Relaxed point defects in YZrNi2 (P21/m)

Each is one defect in a periodic cell, named by the atoms that it adds and removes. Nearby atoms may have rearranged, and its site needn't be the most stable one. Unless it was free, the lattice is the bulk crystal's, which may come from another functional.

One interstitial He atom (HeNi8Y4Zr4), relaxed in r2SCAN with the lattice free:
17
Lattice="7.0872 4.2438 0.0088 8.7364 0 -4.9121 -14.1744 0 -0.0175" pbc="T T T"
Ni -0.391 3.214 -4.177
Ni 6.696 3.152 -4.168
Ni 3.685 3.182 -4.129
Ni 10.773 3.183 -4.12
Y -5.374 1.061 -3.578
Y 1.818 1.061 -3.579
Zr -1.943 1.061 -3.523
Zr 5.184 1.061 -3.507
He 0.007 1.061 -2.39
Zr -3.522 3.187 -1.37
Zr 3.565 3.178 -1.361
Y 7.026 3.119 -1.305
Y -0.061 3.247 -1.314
Ni -9.108 1.061 -0.75
Ni -5.043 1.061 -0.75
Ni -2.102 1.061 -0.738
Ni 2.09 1.061 -0.69
